MgCdPCl (Pmm2)

MgCdPCl was derived from CaHgPBr (Pmm2; itself a randomly generated crystal) by replacing Br by Cl, then replacing Hg by Cd, then replacing Ca by Mg.

The geometry is from PBE (VASP, 450 eV cutoff) under symmetry constraints. Single-point runs followed with the hybrid HSE06 (VASP). Values from the machine-learned potential PET-OMat-S and RPBE (GPAW) follow a separate relaxation.

Computing times, on virtual CPUs of a shared server
Method | k-points | One run
PBE (VASP) | 8×9×9 | not given
RPBE (GPAW) | 8×9×9 | 3.1 min on 2 CPUs
HSE06 (VASP) | 4×5×5 | not given
PET-OMat-S | n/a | under 1 s on 1 CPU
One run is the wall time to compute the 4-atom cell from scratch, at fixed geometry with those k-points, plus any analysis of its bands, orbitals and charges, which differs between methods.

An atom moved by 1.2 Å as the cell relaxed, so its bonds may not be those that it was built with. The cell's proportions changed by 53% as it relaxed. The formation energy's elemental references include orthorhombic P.

Property | Method and value
Band gap (eV) | PBE gives 1.50, HSE06 gives 2.29, RPBE gives 1.62
Formation energy (eV/atom) | PBE gives −0.735, PET-OMat-S gives −0.793, RPBE gives −0.757
Volume per atom (Å³) | PBE gives 27.17, PET-OMat-S gives 27.39, RPBE gives 28.92
Bulk modulus (GPa) | PBE gives 30, PET-OMat-S gives 29
Harmonic-mean electron mass (m_e) | PBE gives 0.247
Shear modulus (GPa) | PBE gives 13, PET-OMat-S gives 13

In PBE the gap is indirect; the valence edge is mainly P p and Cd p.

At 0 K, PBE finds no imaginary vibration at the zone centre.

The crystal is orthorhombic (Pmm2). Its primitive cell in JSON:
{"lattice_angstrom": [[4.4117, 0.0, 0.0], [0.0, 4.3946, 0.0], [0.0, 0.0, 5.6066]], "species": ["P", "Mg", "Cl", "Cd"], "fractional": [[0.5, 0.0, 0.3076], [0.5, 0.5, 0.0958], [0.0, 0.5, 0.8596], [0.0, 0.0, 0.5008]]}

Mg has 2 Cl at 2.57 and 2 P at 2.50 Å; Cd has 2 Cl at 2.98 and 2 P at 2.46 Å.